Relaxed point defects in Zn2SbN3 (Cmc21)

Each is one defect in a periodic cell, named by the atoms that it adds and removes. Nearby atoms may have rearranged, and its site needn't be the most stable one. Unless it was free, the lattice is the bulk crystal's, which may come from another functional.

One Sb vacancy (N36Sb11Zn24, charge -3, atomic moments summing to 1.4 μB), loosely relaxed in r2SCAN:
71
Lattice="9.9833 0 0 0 0 -10.7917 4.9917 8.6257 -5.3958" pbc="T T T"
N 4.99 6.641 -14.184
N 8.326 6.729 -14.147
N 11.637 6.728 -14.145
Sb 4.993 4.717 -13.534
Zn 8.286 4.825 -13.456
Zn 11.679 4.825 -13.451
Sb 9.981 7.608 -13.542
Zn 6.677 7.755 -13.478
Zn 13.288 7.752 -13.48
N 9.986 1.981 -11.665
N 3.362 1.923 -11.462
N 6.632 1.923 -11.463
N 4.997 4.845 -11.497
N 8.353 4.769 -11.463
N 11.621 4.772 -11.456
N 6.655 7.644 -11.455
N 13.323 7.642 -11.458
N 9.989 7.718 -11.501
Zn 1.622 0.996 -10.837
Sb 4.997 1.041 -10.829
Zn 8.368 0.993 -10.833
Zn 3.254 3.814 -10.782
Zn 6.736 3.816 -10.784
Sb 9.986 3.835 -10.765
Zn 8.275 6.639 -10.774
Zn 11.703 6.644 -10.771
Sb 4.997 6.784 -10.844
N 1.807 0.868 -8.9
N 8.174 0.867 -8.899
N 4.987 0.917 -8.792
N 9.979 3.835 -8.811
N 3.347 3.862 -8.759
N 6.631 3.859 -8.761
N 4.991 6.661 -8.802
N 8.329 6.718 -8.752
N 11.634 6.718 -8.748
Sb 9.981 7.595 -8.153
Zn 3.172 1.967 -8.101
Zn 6.8 1.961 -8.108
Sb 4.991 4.725 -8.138
Zn 8.352 4.735 -8.128
Zn 11.609 4.738 -8.129
Zn 6.716 7.688 -8.067
Zn 13.248 7.688 -8.064
N 3.357 1.926 -6.074
N 6.635 1.925 -6.077
N 4.994 4.841 -6.094
N 8.343 4.794 -6.083
N 11.626 4.792 -6.083
N 6.638 7.645 -6.059
N 13.331 7.642 -6.056
N 9.987 7.727 -6.104
Sb 4.996 1.027 -5.464
Sb 9.984 3.869 -5.461
Zn 1.74 0.933 -5.394
Zn 8.249 0.929 -5.397
N 9.986 1.906 -5.391
Zn 3.254 3.821 -5.394
Zn 6.733 3.821 -5.397
Zn 8.266 6.676 -5.381
Zn 11.705 6.673 -5.379
Sb 4.993 6.781 -5.427
N 4.992 0.912 -3.424
N 3.341 3.845 -3.366
N 6.64 3.843 -3.368
N 9.983 3.923 -3.392
N 1.708 0.925 -3.319
N 8.275 0.924 -3.322
Sb 9.983 1.895 -3.014
Zn 3.277 1.938 -2.678
Zn 6.708 1.936 -2.68

One Sb vacancy (N36Sb11Zn24, charge -2, atomic moments summing to 0.7 μB), loosely relaxed in r2SCAN:
71
Lattice="9.9833 0 0 0 0 -10.7917 4.9917 8.6257 -5.3958" pbc="T T T"
N 4.992 6.648 -14.185
N 8.323 6.732 -14.149
N 11.643 6.735 -14.144
Sb 9.98 7.611 -13.552
Sb 4.993 4.721 -13.537
Zn 8.268 4.831 -13.469
Zn 11.696 4.833 -13.463
Zn 6.674 7.762 -13.483
Zn 13.292 7.764 -13.484
N 9.988 1.971 -11.665
N 3.363 1.921 -11.459
N 6.631 1.921 -11.46
N 4.995 4.845 -11.498
N 8.341 4.776 -11.461
N 11.632 4.779 -11.454
N 6.652 7.644 -11.461
N 13.321 7.642 -11.463
N 9.987 7.716 -11.507
Sb 9.986 3.842 -10.883
Zn 1.636 0.987 -10.838
Sb 4.997 1.035 -10.819
Zn 8.359 0.986 -10.836
Zn 3.271 3.809 -10.78
Zn 6.719 3.811 -10.783
Zn 8.273 6.657 -10.785
Zn 11.702 6.661 -10.78
Sb 4.995 6.785 -10.843
N 1.79 0.892 -8.891
N 8.197 0.895 -8.891
N 9.984 3.961 -8.852
N 4.991 0.921 -8.786
N 3.355 3.852 -8.756
N 6.627 3.85 -8.759
N 4.989 6.659 -8.803
N 8.336 6.693 -8.758
N 11.62 6.684 -8.754
Zn 3.192 1.955 -8.092
Zn 6.785 1.951 -8.101
Sb 4.993 4.73 -8.133
Zn 11.669 4.749 -8.095
Zn 8.296 4.754 -8.101
Sb 9.979 7.586 -8.15
Zn 6.714 7.673 -8.066
Zn 13.248 7.668 -8.06
N 3.356 1.922 -6.069
N 6.633 1.921 -6.073
N 4.995 4.841 -6.093
N 8.345 4.789 -6.071
N 11.624 4.787 -6.068
N 6.639 7.647 -6.06
N 13.332 7.645 -6.055
N 9.986 7.725 -6.107
Sb 4.995 1.026 -5.457
Zn 1.739 0.93 -5.4
Zn 8.246 0.926 -5.401
N 9.983 1.914 -5.387
Zn 3.262 3.815 -5.389
Zn 6.726 3.815 -5.392
Sb 9.983 3.881 -5.424
Zn 8.263 6.68 -5.379
Zn 11.707 6.679 -5.374
Sb 4.996 6.781 -5.428
N 4.991 0.893 -3.416
N 3.344 3.84 -3.362
N 6.636 3.836 -3.366
N 9.983 3.906 -3.353
N 1.718 0.91 -3.32
N 8.263 0.904 -3.32
Sb 9.983 1.854 -3.044
Zn 3.277 1.935 -2.675
Zn 6.706 1.933 -2.677
